Relaxed point defects in PtZn2O4 (P21/m)

Each is one defect in a periodic cell, named by the atoms that it adds and removes. Nearby atoms may have rearranged, and its site needn't be the most stable one. Unless it was free, the lattice is the bulk crystal's, which may come from another functional.

One O vacancy (O63Pt16Zn32, charge +2), loosely relaxed in r2SCAN:
111
Lattice="6.0484 0 8.5304 6.0823 0 -8.512 0 12.1043 0" pbc="T T T"
O 6.207 0.045 -6.492
O 6.208 6.005 -6.491
Pt 7.604 1.494 -6.356
Pt 7.605 4.557 -6.356
O 6.209 3.026 -6.258
O 6.234 9.077 -6.294
Zn 4.564 0.081 -5.303
Zn 4.565 5.968 -5.302
O 7.539 7.699 -4.354
O 7.539 10.456 -4.352
O 7.6 1.636 -4.303
O 7.601 4.414 -4.303
Pt 6.091 9.077 -4.315
O 4.621 1.659 -4.166
Pt 6.076 3.026 -4.207
O 4.621 4.391 -4.166
O 4.601 7.656 -4.181
O 4.601 10.498 -4.182
Zn 3.063 3.025 -4.113
Zn 7.581 6.158 -3.189
Zn 7.58 11.998 -3.189
O 5.911 3.025 -2.234
Pt 4.549 7.553 -2.158
O 3.199 9.077 -2.221
O 5.942 9.077 -2.246
O 9.253 9.078 -2.222
Pt 4.548 10.602 -2.16
Zn 4.375 1.568 -2.089
O 2.999 3.025 -2.113
Zn 4.375 4.483 -2.089
O 3.159 6.117 -2.091
O 9.232 6.064 -2.095
O 3.159 12.037 -2.091
O 9.232 12.091 -2.095
O 5.943 6.084 -2.015
O 5.942 12.071 -2.014
Zn 1.424 3.025 -1.076
Zn 1.541 9.078 -1.013
Zn 7.602 9.078 -1.004
Zn 6.994 3.026 -0.737
O 10.631 4.646 -0.05
O 4.622 7.455 -0.13
O 10.684 7.463 -0.128
O 4.622 10.701 -0.13
O 10.683 10.692 -0.128
O 4.615 1.4 -0.034
O 10.631 1.405 -0.05
O 4.616 4.649 -0.035
Pt 0.002 6.056 0
Zn 3.04 6.062 0.002
Pt 6.07 6.061 0.007
Zn 9.114 6.081 0.024
O 1.475 7.428 0.022
O 7.558 7.428 0.021
O 1.474 10.727 0.022
O 7.557 10.727 0.02
Pt 0 12.098 -0.001
Zn 3.04 12.092 0.002
Pt 6.071 12.094 0.009
Zn 9.114 12.075 0.023
O 1.449 1.405 0.138
O 1.45 4.645 0.138
O 7.531 1.41 0.157
O 7.531 4.642 0.157
Zn 4.511 3.025 1.014
Zn 10.584 3.026 1.044
Zn 4.643 9.078 1.102
Zn 10.711 9.077 1.115
O 6.191 0.038 2.042
O 6.192 6.012 2.041
O 2.914 0.07 2.092
O 8.981 0.065 2.112
O 2.915 5.98 2.091
O 8.982 5.986 2.112
Zn 1.657 7.641 2.064
Zn 7.725 7.643 2.07
O 3.045 9.077 2.104
O 9.112 9.078 2.113
Zn 1.657 10.514 2.065
Zn 7.725 10.512 2.07
Pt 7.593 1.492 2.192
O 2.873 3.025 2.166
Pt 7.594 4.559 2.192
O 6.215 9.078 2.223
O 6.191 3.026 2.279
O 8.937 3.025 2.25
Zn 4.536 0.064 3.201
Zn 4.537 5.987 3.2
Zn 3.009 9.078 4.1
Zn 9.084 9.077 4.111
O 7.521 1.607 4.208
Zn 3.09 3.025 4.203
O 7.521 4.444 4.208
O 7.52 7.71 4.159
Pt 6.068 9.078 4.199
O 7.52 10.445 4.16
Pt 6.039 3.026 4.336
O 4.577 7.653 4.333
O 4.577 10.502 4.334
O 4.558 1.67 4.401
O 4.558 4.381 4.401
Zn 7.604 6.176 5.319
Zn 7.604 11.98 5.318
O 5.835 3.026 6.32
O 5.9 9.078 6.272
Zn 4.563 1.451 6.427
Zn 4.563 4.6 6.427
Pt 4.519 7.556 6.356
Pt 4.519 10.599 6.357
O 5.957 6.127 6.499
O 5.957 12.029 6.498

One Zn vacancy (O64Pt16Zn31, charge -2), loosely relaxed in r2SCAN:
111
Lattice="6.0484 0 8.5304 6.0823 0 -8.512 0 12.1043 0" pbc="T T T"
O 6.142 0.004 -6.52
O 6.193 6.048 -6.489
Pt 7.502 1.511 -6.335
Pt 7.57 4.551 -6.31
O 6.236 9.081 -6.306
O 6.127 3.065 -6.211
Zn 4.544 0.107 -5.304
Zn 4.563 5.947 -5.288
O 7.558 7.736 -4.357
O 7.533 10.458 -4.372
O 7.475 1.588 -4.31
O 7.502 4.472 -4.285
Pt 6.09 9.087 -4.324
O 4.606 7.659 -4.186
O 4.592 10.504 -4.189
O 4.588 1.645 -4.111
Zn 3.061 3.026 -4.057
Pt 6.022 3.03 -4.144
Zn 9.107 3.044 -4.114
O 4.596 4.425 -4.079
Zn 7.589 6.179 -3.2
Zn 7.591 12.011 -3.216
O 5.946 9.095 -2.255
O 5.899 3.003 -2.165
Pt 4.543 7.564 -2.16
O 9.274 9.046 -2.238
O 3.186 9.085 -2.223
Pt 4.537 10.615 -2.167
Zn 10.48 1.549 -2.145
O 2.999 3.014 -2.068
O 9.074 2.993 -2.121
Zn 10.471 4.439 -2.053
O 3.149 6.138 -2.105
O 9.227 6.089 -2.11
O 9.235 12.026 -2.131
O 3.145 12.057 -2.107
Zn 4.389 4.459 -1.953
O 5.967 6.139 -2.026
O 5.934 12.064 -2.034
Zn 4.402 1.617 -1.902
Zn 1.399 3.033 -1.063
Zn 7.484 3.035 -1.06
Zn 1.543 9.056 -1.017
Zn 7.644 9.075 -1.03
O 4.644 7.506 -0.135
O 10.695 7.47 -0.143
O 4.632 10.687 -0.142
O 10.669 10.69 -0.129
O 10.635 1.39 -0.035
O 10.647 4.675 -0.013
O 4.611 4.783 -0.026
Zn 3.068 6.008 0.042
Pt 0.005 6.052 -0.003
Pt 6.086 6.088 -0.007
Zn 9.11 6.065 0.007
O 1.507 7.409 0.013
O 7.627 7.466 0.022
O 1.457 10.713 -0.006
O 7.609 10.712 -0.01
Zn 2.986 12.094 -0.026
Pt 6.094 12.084 -0.005
Zn 9.114 12.101 -0.013
Pt 12.101 12.101 -0.007
O 1.394 1.427 0.145
O 7.549 1.402 0.13
O 7.538 4.66 0.138
O 4.584 1.275 0.151
O 1.434 4.635 0.169
Zn 10.585 3.026 1.019
Zn 4.654 9.104 1.104
Zn 10.709 9.092 1.096
O 6.218 0.088 1.999
O 6.222 6.031 2.02
O 8.992 0.043 2.096
O 2.82 0.128 2.075
O 2.878 5.985 2.147
O 9.013 6.003 2.105
Zn 1.657 7.636 2.059
Zn 7.751 7.641 2.06
O 3.027 9.085 2.061
O 9.126 9.097 2.122
Zn 1.661 10.544 2.056
Zn 7.718 10.529 2.066
Pt 7.628 1.516 2.161
Pt 7.613 4.56 2.172
O 6.228 9.078 2.218
Zn 4.48 1.218 2.269
O 2.75 2.99 2.33
O 6.261 3.026 2.287
O 8.98 3.049 2.253
Zn 4.566 5.903 3.143
O 7.564 7.692 4.146
Zn 3.05 9.116 4.059
Zn 9.08 9.08 4.114
O 7.562 1.618 4.189
O 4.614 1.713 4.193
O 7.586 4.466 4.206
Pt 6.075 9.057 4.2
O 7.523 10.441 4.171
Pt 6.072 3.052 4.312
O 4.604 7.611 4.309
O 4.62 4.418 4.375
O 4.588 10.411 4.351
Zn 7.587 6.156 5.316
Zn 7.544 12.023 5.287
O 5.881 2.998 6.31
Pt 4.536 7.523 6.337
O 5.932 9.044 6.269
Pt 4.528 10.573 6.329
O 5.94 6.068 6.5
O 5.906 12.064 6.471

One Pt vacancy (O64Pt15Zn32, charge -4), loosely relaxed in r2SCAN:
111
Lattice="6.0484 0 8.5304 6.0823 0 -8.512 0 12.1043 0" pbc="T T T"
Pt 6.077 12.099 -8.499
O 6.188 6.005 -6.516
O 6.104 11.9 -6.542
O 6.235 9.008 -6.263
O 6.174 3.108 -6.228
Zn 4.669 0.13 -5.379
Zn 4.58 5.935 -5.356
Zn 9.066 2.795 -4.28
O 7.552 4.43 -4.33
O 7.536 7.693 -4.314
Pt 6.078 9.064 -4.292
O 7.527 10.426 -4.271
O 4.598 1.639 -4.163
O 7.499 1.608 -4.154
Pt 6.075 2.994 -4.22
O 4.601 4.425 -4.175
O 4.578 7.642 -4.186
O 4.588 10.49 -4.168
Zn 3.086 3.036 -4.127
Zn 7.575 6.09 -3.234
Zn 7.548 12.081 -3.221
O 5.908 3.013 -2.204
O 9.104 3.015 -2.157
Pt 4.527 7.553 -2.155
O 3.177 9.069 -2.21
O 5.927 9.076 -2.219
O 9.252 9.06 -2.206
Zn 4.383 1.591 -2.051
O 3.017 3.063 -2.13
Zn 10.442 4.445 -2.093
Zn 4.433 4.462 -2.089
O 3.147 6.113 -2.1
O 9.201 6.109 -2.1
Pt 4.517 10.617 -2.137
Pt 10.6 10.595 -2.135
O 9.216 12.025 -2.085
O 3.152 12.056 -2.072
Zn 10.484 1.588 -2.043
O 5.938 6.1 -2.024
O 5.902 12.067 -1.998
Zn 7.512 2.988 -1.159
Zn 1.423 2.941 -1.073
Zn 1.538 9.096 -0.967
Zn 7.604 9.091 -1.015
O 4.618 7.487 -0.126
O 10.677 7.462 -0.124
O 4.593 10.738 -0.128
O 10.623 10.671 -0.109
Pt 6.06 0.018 0.015
Zn 9.117 0.01 0.023
O 1.42 1.352 -0.047
O 4.628 1.442 -0.009
O 10.638 1.4 0.004
O 4.597 4.696 -0.043
O 10.638 4.662 -0.033
Zn 3.033 6.028 0.016
Zn 9.105 6.036 -0.003
Pt 6.069 6.067 -0.003
O 1.487 7.41 -0.005
O 7.565 7.443 0.018
O 1.459 10.715 0.017
O 7.534 10.722 0.027
O 7.541 1.412 0.137
O 1.448 4.627 0.12
O 7.516 4.643 0.119
Zn 2.973 0.21 0.234
Zn 10.726 3.023 1.08
Zn 4.459 3.064 1.066
Zn 10.736 9.128 1.139
Zn 4.572 9.185 1.134
O 6.261 0.046 2.036
O 6.192 6.03 2.022
O 8.99 0.069 2.123
O 2.917 6.002 2.088
O 8.976 6.019 2.088
Zn 1.634 7.614 2.067
Zn 7.716 7.655 2.061
O 2.986 9.031 2.115
O 9.101 9.087 2.119
Zn 7.728 10.542 2.082
O 3.177 11.894 2.095
Pt 7.622 1.512 2.167
O 8.95 3.058 2.231
Pt 1.534 4.504 2.158
Pt 7.598 4.57 2.153
O 6.197 9.093 2.226
Zn 1.642 10.723 2.151
O 6.222 3.043 2.252
O 2.995 3.174 2.265
Zn 4.597 0.085 3.209
Zn 4.513 5.902 3.183
Zn 3.007 9.105 4.08
Zn 9.083 9.1 4.117
O 7.56 1.61 4.195
O 7.545 4.476 4.179
O 7.538 7.699 4.159
Pt 6.074 9.068 4.214
O 7.517 10.457 4.196
Pt 6.065 3.04 4.327
O 4.583 7.644 4.331
O 4.665 1.633 4.374
O 4.622 4.405 4.382
O 4.601 10.473 4.363
Zn 7.57 6.145 5.325
Zn 7.562 12.026 5.389
O 5.91 3.05 6.297
O 5.925 9.053 6.28
Pt 4.516 7.539 6.356
O 5.922 6.086 6.483
O 5.893 12.076 6.475
Pt 6.045 6.033 8.515

One Pt vacancy (O64Pt15Zn32, charge -3, atomic moments summing to 0.9 μB), loosely relaxed in r2SCAN:
111
Lattice="6.0484 0 8.5304 6.0823 0 -8.512 0 12.1043 0" pbc="T T T"
Pt 6.09 0.015 -8.478
O 6.196 6 -6.516
O 6.098 11.932 -6.541
O 6.228 9.033 -6.268
O 6.172 3.111 -6.226
Zn 4.636 0.107 -5.359
Zn 4.582 5.942 -5.35
O 7.563 4.417 -4.333
O 7.531 7.694 -4.321
Pt 6.076 9.066 -4.294
O 7.524 10.429 -4.28
O 4.605 1.637 -4.171
O 7.489 1.603 -4.16
Pt 6.084 2.986 -4.23
O 4.626 4.41 -4.181
O 4.578 7.644 -4.187
O 4.585 10.49 -4.167
Zn 3.084 3.036 -4.127
Zn 7.575 6.094 -3.234
Zn 7.55 12.06 -3.207
O 5.915 3.012 -2.228
O 9.093 3.003 -2.174
Pt 4.525 7.554 -2.156
O 3.176 9.075 -2.205
O 5.923 9.078 -2.222
O 9.257 9.067 -2.206
Zn 4.385 1.589 -2.054
O 3.02 3.058 -2.131
Zn 10.436 4.443 -2.102
Zn 4.431 4.465 -2.09
O 3.147 6.11 -2.106
O 9.204 6.106 -2.104
Pt 4.516 10.62 -2.135
Pt 10.608 10.597 -2.125
O 9.218 12.027 -2.083
O 3.15 12.059 -2.068
Zn 10.484 1.586 -2.043
O 5.934 6.099 -2.027
O 5.903 12.07 -1.999
Zn 7.512 2.994 -1.15
Zn 1.424 2.967 -1.082
Zn 1.538 9.107 -0.96
Zn 7.602 9.087 -1.014
O 4.617 7.484 -0.127
O 10.676 7.457 -0.123
O 4.592 10.74 -0.126
O 10.652 10.686 -0.099
Pt 6.061 0.019 0.013
Zn 9.112 0.004 0.022
O 1.409 1.362 -0.041
O 4.629 1.444 -0.014
O 10.642 1.399 0.009
O 4.595 4.694 -0.046
O 10.639 4.657 -0.036
Zn 3.033 6.038 0.01
Zn 9.103 6.036 -0.004
Pt 6.068 6.063 -0.005
O 1.484 7.414 -0.004
O 7.563 7.439 0.018
O 1.471 10.733 0.037
O 7.535 10.722 0.024
O 7.541 1.413 0.136
O 1.449 4.627 0.121
O 7.517 4.64 0.117
Zn 2.991 0.21 0.237
Zn 10.707 3.028 1.072
Zn 4.474 3.068 1.062
Zn 10.724 9.111 1.133
Zn 4.577 9.177 1.132
O 6.26 0.046 2.033
O 6.191 6.025 2.019
O 8.989 0.063 2.119
O 2.905 5.991 2.089
O 8.98 6.012 2.091
Zn 1.629 7.626 2.063
Zn 7.714 7.65 2.061
O 2.987 9.041 2.116
O 9.099 9.086 2.118
Zn 7.721 10.535 2.081
O 3.15 11.945 2.114
Pt 7.623 1.509 2.168
O 8.955 3.055 2.231
O 2.985 3.167 2.249
Pt 1.535 4.499 2.158
Pt 7.599 4.566 2.153
O 6.194 9.09 2.231
Zn 1.659 10.715 2.159
O 6.223 3.038 2.253
Zn 4.603 0.073 3.21
Zn 4.516 5.91 3.186
Zn 3.006 9.098 4.086
Zn 9.078 9.095 4.119
O 7.562 1.607 4.195
Zn 3 2.793 4.224
O 7.546 4.472 4.177
O 7.532 7.701 4.157
Pt 6.068 9.069 4.221
O 7.513 10.455 4.195
Pt 6.065 3.036 4.326
O 4.579 7.643 4.333
O 4.667 1.625 4.376
O 4.619 4.398 4.372
O 4.596 10.476 4.373
Zn 7.565 6.147 5.321
Zn 7.567 12.02 5.38
O 5.907 3.044 6.297
O 5.924 9.057 6.287
Pt 4.519 7.54 6.36
O 5.918 6.082 6.481
O 5.907 12.071 6.507
Pt 6.045 6.034 8.508

One interstitial O atom (O65Pt16Zn32, charge -2), loosely relaxed in r2SCAN:
113
Lattice="6.0484 0 8.5304 6.0823 0 -8.512 0 12.1043 0" pbc="T T T"
O 6.136 0.028 -6.489
O 6.137 5.998 -6.491
Pt 7.447 1.56 -6.379
Pt 7.446 4.463 -6.381
O 6.415 9.066 -6.321
O 5.931 3.011 -6.218
Zn 4.528 0.087 -5.309
Zn 4.527 5.938 -5.31
O 7.644 7.725 -4.369
O 7.636 10.417 -4.365
O 7.437 1.606 -4.344
O 7.439 4.421 -4.344
Pt 6.178 9.068 -4.343
Pt 5.948 3.014 -4.174
Zn 9.081 3.007 -4.179
O 4.66 7.651 -4.245
O 4.655 10.477 -4.241
O 4.509 1.627 -4.123
Zn 2.966 3.011 -4.093
O 4.507 4.398 -4.124
Zn 7.597 6.142 -3.241
Zn 7.595 11.996 -3.234
O 5.969 9.067 -2.293
O 5.875 3.015 -2.181
O 9.054 3.011 -2.165
Pt 4.569 7.536 -2.202
O 3.222 9.064 -2.231
O 9.294 9.066 -2.153
Pt 4.566 10.595 -2.2
Zn 10.438 1.549 -2.125
O 2.959 3.013 -2.098
Zn 10.437 4.474 -2.131
O 3.158 6.116 -2.082
O 5.954 6.067 -2.064
O 9.216 6.123 -2.101
Pt 10.627 7.554 -2.082
Pt 10.629 10.577 -2.078
O 3.156 12.016 -2.084
O 9.216 12.006 -2.097
O 5.949 12.065 -2.059
Zn 4.362 1.577 -2.04
Zn 4.358 4.453 -2.037
Zn 1.334 3.012 -1.128
Zn 7.48 3.007 -1.111
Zn 1.599 9.067 -0.983
Zn 7.637 9.067 -1.034
O 4.648 7.461 -0.213
O 4.64 10.668 -0.205
O 10.614 4.655 -0.051
O 4.583 1.371 -0.024
O 10.612 1.369 -0.047
O 4.584 4.659 -0.023
Pt 6.072 6.043 -0.029
Zn 9.088 6.04 -0.001
Pt 12.105 6.031 0.019
O 1.479 7.411 0.036
O 7.551 7.424 0.003
O 10.661 7.44 -0.036
O 1.479 10.721 0.038
O 7.546 10.706 0.008
O 10.659 10.686 -0.029
Zn 3.044 12.081 0.038
Pt 6.066 12.085 -0.024
Zn 9.088 12.083 0.002
Pt 12.101 12.097 0.023
O 1.38 1.434 0.105
O 7.52 1.399 0.133
O 1.384 4.592 0.104
O 7.522 4.619 0.129
Zn 3.054 6.067 0.052
Zn 4.441 3.016 1.025
Zn 10.484 3.013 0.994
Zn 4.715 9.069 1.182
Zn 10.816 9.061 1.156
O 6.19 0.007 1.994
O 2.794 0.313 2.035
O 2.789 5.713 2.043
O 6.195 6.017 1.99
O 8.951 0.064 2.108
O 8.952 5.961 2.105
Zn 1.74 7.525 2.08
Zn 7.758 7.626 2.071
O 9.177 9.063 2.099
Zn 7.762 10.506 2.075
Zn 1.744 10.607 2.082
Pt 7.548 1.482 2.16
O 2.754 3.012 2.188
O 6.146 3.013 2.215
O 8.886 3.011 2.242
Pt 7.551 4.543 2.158
O 3.696 7.809 2.222
O 6.36 9.068 2.312
O 3.688 10.306 2.251
Zn 4.454 6.136 3.079
Zn 4.447 11.984 3.083
Zn 3.243 9.057 3.817
Zn 9.143 9.058 4.09
O 7.465 1.584 4.187
O 7.465 4.438 4.185
O 7.616 7.672 4.202
O 7.62 10.451 4.207
O 4.535 1.591 4.264
Pt 5.961 3.011 4.269
O 4.535 4.43 4.26
Pt 6.175 9.065 4.294
O 4.702 7.658 4.479
O 4.71 10.475 4.486
Zn 7.565 6.118 5.343
Zn 7.559 12.007 5.343
O 5.825 3.012 6.251
O 5.965 9.064 6.373
O 5.925 6.064 6.514
O 5.925 12.065 6.519

One interstitial O atom (O65Pt16Zn32, charge -1, atomic moments summing to 0.9 μB), loosely relaxed in r2SCAN:
113
Lattice="6.0484 0 8.5304 6.0823 0 -8.512 0 12.1043 0" pbc="T T T"
O 6.17 0.028 -6.486
O 6.169 5.998 -6.486
Pt 7.509 1.541 -6.37
Pt 7.508 4.484 -6.37
O 6.353 9.065 -6.317
O 6.039 3.012 -6.234
Zn 4.535 0.087 -5.315
Zn 4.533 5.94 -5.315
O 7.601 7.713 -4.361
O 7.599 10.42 -4.358
O 7.486 1.6 -4.338
O 7.486 4.427 -4.338
Pt 6.139 9.065 -4.334
Pt 5.996 3.013 -4.177
Zn 9.107 3.012 -4.152
O 4.633 7.648 -4.232
O 4.631 10.481 -4.232
O 4.55 1.636 -4.145
Zn 2.994 3.011 -4.103
O 4.549 4.389 -4.146
Zn 7.596 6.139 -3.216
Zn 7.596 11.997 -3.214
O 5.956 9.065 -2.283
O 5.896 3.013 -2.197
Pt 4.557 7.536 -2.198
O 3.211 9.065 -2.236
O 9.288 9.066 -2.184
Pt 4.556 10.594 -2.198
Zn 4.382 1.577 -2.057
Zn 10.45 1.557 -2.108
O 2.982 3.013 -2.108
O 9.068 3.012 -2.141
Zn 4.382 4.45 -2.059
Zn 10.451 4.469 -2.107
O 3.153 6.108 -2.101
O 5.946 6.07 -2.054
O 9.221 6.116 -2.092
Pt 10.624 7.547 -2.093
Pt 10.626 10.584 -2.091
O 3.153 12.022 -2.1
O 9.221 12.013 -2.091
O 5.945 12.06 -2.053
Zn 1.365 3.011 -1.127
Zn 7.487 3.008 -1.102
Zn 1.577 9.064 -1.005
Zn 7.634 9.067 -1.031
O 4.634 7.457 -0.2
O 4.634 10.672 -0.198
O 10.666 7.438 -0.053
O 10.668 10.689 -0.051
O 4.588 1.373 -0.036
O 10.625 1.372 -0.028
O 4.588 4.653 -0.037
O 10.625 4.654 -0.028
Zn 3.035 6.036 0
Pt 6.068 6.042 -0.023
Zn 9.089 6.035 0.006
Pt 12.112 6.027 0.022
O 1.481 7.411 0.027
O 7.549 7.423 0.004
O 1.48 10.716 0.028
O 7.548 10.707 0.007
Zn 3.035 12.091 0
Pt 6.067 12.087 -0.023
Zn 9.092 12.089 0.007
Pt 12.111 12.101 0.022
O 1.405 1.427 0.115
O 7.517 1.397 0.136
O 1.403 4.596 0.115
O 7.516 4.624 0.134
Zn 4.468 3.014 1.016
Zn 10.513 3.013 1.013
Zn 4.7 9.066 1.12
Zn 10.77 9.063 1.135
O 6.185 0.004 2
O 2.871 0.268 2.022
O 2.868 5.759 2.023
O 6.185 6.021 1.999
O 8.953 0.06 2.11
O 8.952 5.966 2.109
Zn 1.656 7.538 2.072
Zn 7.743 7.627 2.065
O 9.152 9.065 2.106
Zn 7.743 10.504 2.068
Zn 1.655 10.594 2.073
Pt 7.552 1.481 2.162
O 2.793 3.013 2.201
O 6.154 3.012 2.226
O 8.889 3.013 2.239
Pt 7.551 4.543 2.162
O 3.58 7.93 2.232
O 3.575 10.197 2.24
O 6.311 9.065 2.28
Zn 4.477 6.117 3.127
Zn 4.478 12.01 3.126
Zn 3.148 9.065 3.95
Zn 9.111 9.061 4.097
O 7.483 1.586 4.187
O 7.483 4.437 4.186
O 7.578 7.678 4.189
O 7.58 10.449 4.191
O 4.556 1.599 4.288
Pt 5.985 3.013 4.284
O 4.556 4.425 4.289
Pt 6.142 9.065 4.266
O 4.67 7.651 4.458
O 4.672 10.479 4.46
Zn 7.554 6.119 5.327
Zn 7.553 12.008 5.329
O 5.848 3.012 6.265
O 5.952 9.064 6.343
O 5.922 6.065 6.519
O 5.923 12.065 6.52

One interstitial Zn atom (O64Pt16Zn33, charge +2), loosely relaxed in r2SCAN:
113
Lattice="6.0484 0 8.5304 6.0823 0 -8.512 0 12.1043 0" pbc="T T T"
O 6.204 0.012 -6.474
O 6.153 5.963 -6.476
Pt 7.611 1.454 -6.337
O 6.216 2.985 -6.266
Pt 7.584 4.515 -6.329
O 6.156 9.137 -6.264
Zn 7.359 7.574 -6.248
Zn 4.554 0.119 -5.302
Zn 4.494 5.979 -5.282
O 7.543 10.44 -4.365
O 7.55 1.569 -4.323
O 7.558 4.421 -4.319
O 7.49 7.733 -4.273
Pt 6.048 9.13 -4.273
Pt 6.075 2.979 -4.212
O 4.63 4.371 -4.207
O 4.564 7.688 -4.164
O 4.57 10.538 -4.164
O 4.58 1.667 -4.12
Zn 9.117 2.997 -4.084
Zn 3.041 3.057 -4.047
Zn 7.621 6.127 -3.19
Zn 7.563 11.989 -3.183
O 5.969 2.965 -2.221
Zn 4.768 4.528 -2.232
O 3.175 6.123 -2.239
Pt 4.536 7.591 -2.156
O 3.18 9.1 -2.214
O 5.909 9.119 -2.218
O 9.237 9.067 -2.22
Pt 10.568 10.6 -2.16
Pt 4.515 10.652 -2.15
O 9.076 3.018 -2.092
O 9.216 6.101 -2.077
Pt 10.586 7.548 -2.147
O 9.188 12.036 -2.086
O 3.131 12.103 -2.094
Zn 4.387 1.634 -2.016
Zn 10.436 1.559 -2.047
O 3.024 3.223 -1.965
Zn 10.45 4.453 -2.04
O 5.964 6.142 -2.004
O 5.918 12.094 -2.009
Zn 1.324 2.791 -1.137
Zn 1.487 9.112 -1.072
Zn 7.52 3.009 -1.038
Zn 7.608 9.096 -0.995
Zn 2.911 4.948 -0.738
O 10.672 7.455 -0.12
O 4.734 7.582 -0.132
O 10.649 10.687 -0.137
O 4.595 10.757 -0.127
Zn 3.024 -0.001 0.012
Pt 6.065 0.031 0.017
Zn 9.089 0 0.021
O 4.573 1.401 0.004
O 10.644 1.367 0.006
O 4.657 4.631 0.008
O 10.618 4.657 0.009
Pt 12.088 6.027 0.019
Pt 6.085 6.077 0.031
Zn 9.09 6.052 0.024
O 7.558 7.444 0.037
O 1.383 7.474 0.013
O 1.471 10.703 0.021
O 7.532 10.739 0.035
Pt 12.108 12.073 0.031
O 1.449 1.344 0.152
O 7.525 1.417 0.181
O 1.31 4.521 0.159
O 7.504 4.65 0.164
Zn 3.128 7.151 0.752
Zn 10.566 3.006 1.042
Zn 4.559 2.994 1.094
Zn 10.655 9.095 1.081
Zn 4.713 9.311 1.167
O 6.195 0.049 2.042
O 6.188 6.027 2.048
O 3.011 8.879 1.99
Zn 1.652 10.47 2.041
O 2.907 0.001 2.116
O 8.981 0.071 2.128
O 8.956 6.004 2.125
Zn 7.724 7.654 2.082
O 9.097 9.09 2.134
Zn 7.735 10.548 2.086
Pt 7.6 1.506 2.204
O 2.862 3.008 2.236
Pt 7.584 4.557 2.192
O 6.232 9.109 2.249
O 6.202 3.028 2.286
O 8.934 3.038 2.263
O 2.861 5.983 2.262
Zn 4.547 0.094 3.214
Zn 4.582 5.943 3.279
Zn 2.997 9.046 4.074
Zn 9.051 9.11 4.127
O 7.551 1.621 4.239
O 7.527 4.446 4.219
O 7.502 7.73 4.175
Pt 6.049 9.091 4.216
O 7.494 10.463 4.19
Pt 6.037 3.016 4.337
O 4.561 7.659 4.339
O 4.534 10.482 4.318
O 4.592 1.644 4.363
O 4.585 4.375 4.38
Zn 7.497 6.162 5.279
Zn 7.531 12.01 5.344
O 5.857 2.997 6.305
O 5.887 9.078 6.269
O 5.899 6.077 6.513
O 5.889 12.057 6.518

One interstitial Zn atom (O64Pt16Zn33, charge +1, atomic moments summing to 0.9 μB), loosely relaxed in r2SCAN:
113
Lattice="6.0484 0 8.5304 6.0823 0 -8.512 0 12.1043 0" pbc="T T T"
O 6.192 0 -6.474
O 6.123 5.991 -6.485
Pt 7.613 1.44 -6.336
O 6.218 2.977 -6.264
Pt 7.59 4.521 -6.326
O 6.154 9.139 -6.265
Zn 7.351 7.569 -6.247
Zn 4.556 0.117 -5.303
Zn 4.497 5.991 -5.289
O 7.543 10.441 -4.364
O 7.552 1.564 -4.323
O 7.558 4.417 -4.313
O 7.489 7.73 -4.27
Pt 6.045 9.128 -4.274
Pt 6.076 2.977 -4.21
O 4.632 4.374 -4.212
O 4.562 7.69 -4.171
O 4.57 10.542 -4.163
O 4.579 1.664 -4.121
Zn 9.121 2.996 -4.094
Zn 3.045 3.06 -4.051
Zn 7.619 6.115 -3.186
Zn 7.561 11.991 -3.182
O 5.97 2.966 -2.219
Zn 4.77 4.534 -2.235
O 3.165 6.107 -2.241
Pt 4.531 7.585 -2.16
O 3.159 9.135 -2.212
O 5.907 9.128 -2.22
O 9.232 9.076 -2.22
Pt 10.565 10.608 -2.16
O 3.119 0.019 -2.091
O 9.077 3.017 -2.098
O 9.213 6.095 -2.077
Pt 10.585 7.545 -2.148
Pt 4.509 10.665 -2.15
O 9.182 12.045 -2.085
O 5.928 0.002 -2.01
Zn 4.39 1.638 -2.017
Zn 10.437 1.562 -2.045
O 3.025 3.217 -1.967
Zn 10.452 4.455 -2.044
O 5.996 6.11 -1.996
Zn 1.327 2.794 -1.131
Zn 1.485 9.119 -1.078
Zn 7.522 3.015 -1.04
Zn 7.6 9.093 -1.007
Zn 2.913 4.946 -0.732
O 10.665 7.458 -0.122
O 4.735 7.572 -0.131
O 10.645 10.688 -0.136
O 4.596 10.762 -0.126
Zn 3.024 0 0.012
Pt 6.069 0.031 0.013
Zn 9.089 0.001 0.021
O 4.576 1.4 0.002
O 10.641 1.37 0.006
O 4.662 4.622 0.01
O 10.619 4.655 0.004
Pt 12.083 6.032 0.015
Pt 6.09 6.073 0.033
Zn 9.09 6.052 0.023
O 7.557 7.447 0.04
O 1.378 7.484 0.015
O 1.468 10.707 0.024
O 7.534 10.736 0.035
Pt 12.105 12.074 0.032
O 1.449 1.341 0.153
O 7.529 1.417 0.179
O 1.307 4.531 0.158
O 7.51 4.647 0.166
Zn 3.126 7.155 0.753
Zn 4.556 2.987 1.104
Zn 10.576 3.01 1.052
Zn 10.651 9.09 1.083
Zn 4.712 9.307 1.158
O 6.192 0.043 2.04
O 3.012 8.885 1.992
Zn 1.651 10.467 2.043
O 8.987 0.062 2.126
O 6.181 6.036 2.055
O 8.958 6.01 2.122
Zn 7.722 7.652 2.085
O 9.096 9.09 2.142
Zn 7.735 10.545 2.084
O 2.918 12.087 2.114
Pt 7.605 1.499 2.203
O 2.879 2.973 2.237
Pt 7.587 4.558 2.193
O 6.229 9.109 2.247
O 6.204 3.02 2.288
O 8.941 3.029 2.262
O 2.87 5.998 2.265
Zn 4.55 0.09 3.211
Zn 4.582 5.947 3.273
Zn 2.994 9.043 4.076
Zn 9.048 9.111 4.141
O 7.554 1.619 4.237
O 7.525 4.442 4.219
O 7.501 7.73 4.179
Pt 6.05 9.093 4.215
O 7.489 10.47 4.186
Pt 6.038 3.012 4.339
O 4.562 7.662 4.338
O 4.533 10.484 4.319
O 4.596 1.636 4.367
O 4.587 4.374 4.375
Zn 7.499 6.157 5.284
Zn 7.53 12.013 5.347
O 5.861 2.997 6.307
O 5.886 9.085 6.267
O 5.907 6.067 6.505
O 5.892 12.063 6.518
